Relaxed structures: Pb(111) on Ga-ended Ti2GaC(0001) (211 MAX structure)

The metal film is strained to fit the substrate, and the learned potential PET-MAD placed it. DFT then relaxed the substrate's upper half and the film's two nearest planes, with the rest of the film rigid.

The interface (18 C, 18 Ga, 28 Pb and 36 Ti atoms), relaxed in r2SCAN+rVV10:
100
Lattice="9.1835 0 0 -4.5918 7.9532 0 0 0 33.7084" pbc="T T F"
Ti 1.53 0.883 5.5
Ti 4.591 0.883 5.5
Ti 7.652 0.883 5.5
Ti -0.001 3.534 5.5
Ti 3.06 3.534 5.5
Ti 6.122 3.534 5.5
Ti -1.531 6.185 5.5
Ti 1.53 6.185 5.5
Ti 4.591 6.185 5.5
C 3.06 0 6.615
C 6.121 0 6.615
C 9.182 0 6.615
C 1.529 2.651 6.615
C 4.591 2.651 6.615
C 7.652 2.651 6.615
C -0.001 5.302 6.615
C 3.06 5.302 6.615
C 6.121 5.302 6.615
Ti -0.001 1.767 7.781
Ti 3.06 1.767 7.781
Ti 6.121 1.767 7.781
Ti -1.532 4.418 7.781
Ti 1.529 4.418 7.781
Ti 4.591 4.418 7.781
Ti -3.062 7.069 7.781
Ti -0.001 7.069 7.781
Ti 3.06 7.069 7.781
Ga 1.531 0.884 9.956
Ga 4.592 0.884 9.956
Ga 7.653 0.884 9.956
Ga 0 3.535 9.956
Ga 3.061 3.535 9.956
Ga 6.122 3.535 9.956
Ga -1.531 6.186 9.956
Ga 1.531 6.186 9.956
Ga 4.592 6.186 9.956
Ti -0.001 1.769 12.153
Ti 3.06 1.769 12.152
Ti 6.124 1.764 12.156
Ti -1.529 4.423 12.159
Ti 1.527 4.425 12.168
Ti 4.586 4.42 12.157
Ti -3.062 7.069 12.153
Ti 0.005 7.067 12.167
Ti 3.055 7.066 12.166
C 3.063 0.001 13.289
C 1.527 2.654 13.291
C 4.59 2.654 13.286
C 7.651 2.651 13.288
C -3.06 5.302 13.288
C 0.003 5.307 13.315
C 3.052 5.306 13.312
C 1.531 7.947 13.31
C 4.591 7.95 13.287
Ti 1.531 0.885 14.431
Ti 4.593 0.895 14.438
Ti 7.66 0.883 14.445
Ti -0.011 3.531 14.444
Ti 3.057 3.529 14.448
Ti 6.121 3.533 14.439
Ti 4.597 6.18 14.44
Ti -1.536 6.193 14.45
Ti 1.528 6.187 14.495
Ga -0.004 1.694 16.591
Ga 3.054 1.807 16.585
Ga 6.133 1.781 16.577
Ga 1.526 4.263 16.634
Ga -1.575 4.388 16.588
Ga 4.637 4.42 16.578
Ga -3.047 7.088 16.589
Ga 3.187 7.14 16.621
Ga -0.171 7.198 16.635
Pb 1.47 6.246 18.921
Pb 3.438 0.598 19.211
Pb 0.71 2.88 19.185
Pb 4.729 7.389 19.177
Pb 4.11 3.921 19.342
Pb -1.935 5.103 19.331
Pb 6.654 1.811 19.392
Pb 5.33 0.309 22.188
Pb -0.019 4.809 22.227
Pb 3.396 5.874 22.193
Pb -0.624 1.355 22.328
Pb 2.634 2.521 22.331
Pb 5.961 3.65 22.277
Pb -2.564 7.109 22.367
Pb 1.35 1.02 25.139
Pb 4.63 2.156 25.139
Pb -1.274 3.292 25.139
Pb 2.006 4.428 25.139
Pb 5.286 5.564 25.139
Pb -0.618 6.7 25.139
Pb 2.662 7.837 25.139
Pb 3.318 0.641 27.999
Pb 6.598 1.777 27.999
Pb 0.694 2.913 27.999
Pb 3.974 4.05 27.999
Pb -1.93 5.186 27.999
Pb 1.35 6.322 27.999
Pb 4.63 7.458 27.999

The substrate's slab alone (18 C, 18 Ga and 36 Ti atoms), relaxed in r2SCAN+rVV10:
72
Lattice="9.1835 0 0 -4.5918 7.9532 0 0 0 33.7084" pbc="T T F"
Ti 1.53 0.883 5.5
Ti 4.591 0.883 5.5
Ti 7.652 0.883 5.5
Ti -0.001 3.534 5.5
Ti 3.06 3.534 5.5
Ti 6.122 3.534 5.5
Ti -1.531 6.185 5.5
Ti 1.53 6.185 5.5
Ti 4.591 6.185 5.5
C 3.06 0 6.615
C 6.121 0 6.615
C 9.182 0 6.615
C 1.529 2.651 6.615
C 4.591 2.651 6.615
C 7.652 2.651 6.615
C -0.001 5.302 6.615
C 3.06 5.302 6.615
C 6.121 5.302 6.615
Ti -0.001 1.767 7.781
Ti 3.06 1.767 7.781
Ti 6.121 1.767 7.781
Ti -1.532 4.418 7.781
Ti 1.529 4.418 7.781
Ti 4.591 4.418 7.781
Ti -3.062 7.069 7.781
Ti -0.001 7.069 7.781
Ti 3.06 7.069 7.781
Ga 1.531 0.884 9.956
Ga 4.592 0.884 9.956
Ga 7.653 0.884 9.956
Ga 0 3.535 9.956
Ga 3.061 3.535 9.956
Ga 6.122 3.535 9.956
Ga -1.531 6.186 9.956
Ga 1.531 6.186 9.956
Ga 4.592 6.186 9.956
Ti 0 1.768 12.157
Ti 3.062 1.765 12.155
Ti 6.123 1.767 12.155
Ti -1.529 4.417 12.157
Ti 1.528 4.417 12.155
Ti 4.592 4.419 12.151
Ti -3.06 7.07 12.155
Ti -0.001 7.069 12.158
Ti 3.06 7.069 12.153
C 0.001 0 13.281
C 3.062 0 13.286
C 6.122 0.001 13.284
C 1.531 2.649 13.284
C 4.592 2.65 13.282
C -1.529 2.651 13.287
C -3.062 5.303 13.281
C -0.001 5.3 13.287
C 3.061 5.301 13.278
Ti 1.531 0.881 14.449
Ti 7.652 0.882 14.444
Ti 3.065 3.535 14.437
Ti 6.119 3.538 14.441
Ti -1.534 6.183 14.448
Ti 1.532 6.185 14.445
Ti 4.589 6.185 14.443
Ti 4.595 0.885 14.454
Ti 0.003 3.534 14.46
Ga 0.013 1.742 16.589
Ga 3.059 1.769 16.595
Ga 6.161 1.795 16.591
Ga -1.539 4.423 16.593
Ga 1.568 4.438 16.586
Ga 4.564 4.41 16.588
Ga -3.095 7.049 16.595
Ga -0.051 7.09 16.593
Ga 3.04 7.053 16.584

The strained film alone (28 Pb atoms), relaxed in r2SCAN+rVV10:
28
Lattice="9.1835 0 0 -4.5918 7.9532 0 0 0 33.7084" pbc="T T F"
Pb 3.301 0.68 19.4
Pb 6.601 1.773 19.422
Pb 0.695 2.896 19.381
Pb 3.98 4.039 19.391
Pb -1.948 5.167 19.43
Pb 1.394 6.29 19.426
Pb 4.659 7.461 19.393
Pb 5.287 0.259 22.179
Pb -0.619 1.396 22.189
Pb 2.664 2.53 22.182
Pb 5.945 3.668 22.187
Pb 0.039 4.808 22.18
Pb 3.317 5.936 22.187
Pb -2.593 7.077 22.18
Pb 1.35 1.02 25.139
Pb 4.63 2.156 25.139
Pb -1.274 3.292 25.139
Pb 2.006 4.428 25.139
Pb 5.286 5.564 25.139
Pb -0.618 6.7 25.139
Pb 2.662 7.837 25.139
Pb 3.318 0.641 27.999
Pb 6.598 1.777 27.999
Pb 0.694 2.913 27.999
Pb 3.974 4.05 27.999
Pb -1.93 5.186 27.999
Pb 1.35 6.322 27.999
Pb 4.63 7.458 27.999

The substrate's slab alone (18 C, 18 Ga and 36 Ti atoms), relaxed in r2SCAN+rVV10:
72
Lattice="9.1835 0 0 -4.5918 7.9532 0 0 0 33.7084" pbc="T T F"
Ti 1.53 0.883 5.5
Ti 4.591 0.883 5.5
Ti 7.652 0.883 5.5
Ti -0.001 3.534 5.5
Ti 3.06 3.534 5.5
Ti 6.122 3.534 5.5
Ti -1.531 6.185 5.5
Ti 1.53 6.185 5.5
Ti 4.591 6.185 5.5
C 3.06 0 6.615
C 6.121 0 6.615
C 9.182 0 6.615
C 1.529 2.651 6.615
C 4.591 2.651 6.615
C 7.652 2.651 6.615
C -0.001 5.302 6.615
C 3.06 5.302 6.615
C 6.121 5.302 6.615
Ti -0.001 1.767 7.781
Ti 3.06 1.767 7.781
Ti 6.121 1.767 7.781
Ti -1.532 4.418 7.781
Ti 1.529 4.418 7.781
Ti 4.591 4.418 7.781
Ti -3.062 7.069 7.781
Ti -0.001 7.069 7.781
Ti 3.06 7.069 7.781
Ga 1.531 0.884 9.956
Ga 4.592 0.884 9.956
Ga 7.653 0.884 9.956
Ga 0 3.535 9.956
Ga 3.061 3.535 9.956
Ga 6.122 3.535 9.956
Ga -1.531 6.186 9.956
Ga 1.531 6.186 9.956
Ga 4.592 6.186 9.956
Ti 0 1.767 12.141
Ti 3.061 1.767 12.141
Ti 6.122 1.767 12.141
Ti -1.531 4.418 12.141
Ti 1.531 4.418 12.141
Ti 4.592 4.418 12.141
Ti -3.061 7.069 12.141
Ti 0 7.069 12.141
Ti 3.061 7.069 12.141
C 0 0 13.272
C 3.061 0 13.272
C 6.122 0 13.272
C -1.531 2.651 13.272
C 1.531 2.651 13.272
C 4.592 2.651 13.272
C -3.061 5.302 13.272
C 0 5.302 13.272
C 3.061 5.302 13.272
Ti 1.531 0.883 14.435
Ti 4.592 0.883 14.435
Ti 7.653 0.883 14.435
Ti 0 3.534 14.435
Ti 3.062 3.534 14.435
Ti 6.123 3.534 14.435
Ti -1.53 6.185 14.435
Ti 1.531 6.185 14.435
Ti 4.592 6.185 14.435
Ga -0.001 1.767 16.573
Ga 3.06 1.767 16.573
Ga 6.122 1.767 16.573
Ga -1.532 4.418 16.573
Ga 1.53 4.418 16.573
Ga 4.591 4.418 16.573
Ga -3.062 7.069 16.573
Ga -0.001 7.069 16.573
Ga 3.06 7.069 16.573

The strained film alone (28 Pb atoms), relaxed in r2SCAN+rVV10:
28
Lattice="9.1835 0 0 -4.5918 7.9532 0 0 0 33.7084" pbc="T T F"
Pb 3.299 0.631 18.819
Pb 6.578 1.767 18.819
Pb 0.675 2.903 18.819
Pb 3.955 4.039 18.819
Pb -1.949 5.175 18.819
Pb 1.331 6.311 18.819
Pb 4.611 7.448 18.819
Pb 5.267 0.25 21.573
Pb -0.637 1.386 21.573
Pb 2.643 2.522 21.573
Pb 5.923 3.659 21.573
Pb 0.019 4.795 21.573
Pb 3.299 5.931 21.573
Pb -2.605 7.067 21.573
Pb 1.331 1.01 24.547
Pb 4.611 2.146 24.547
Pb -1.293 3.282 24.547
Pb 1.987 4.418 24.547
Pb 5.267 5.554 24.547
Pb -0.637 6.69 24.547
Pb 2.643 7.827 24.547
Pb 3.299 0.631 27.407
Pb 6.579 1.767 27.407
Pb 0.675 2.903 27.407
Pb 3.955 4.039 27.407
Pb -1.949 5.176 27.407
Pb 1.331 6.312 27.407
Pb 4.611 7.448 27.407
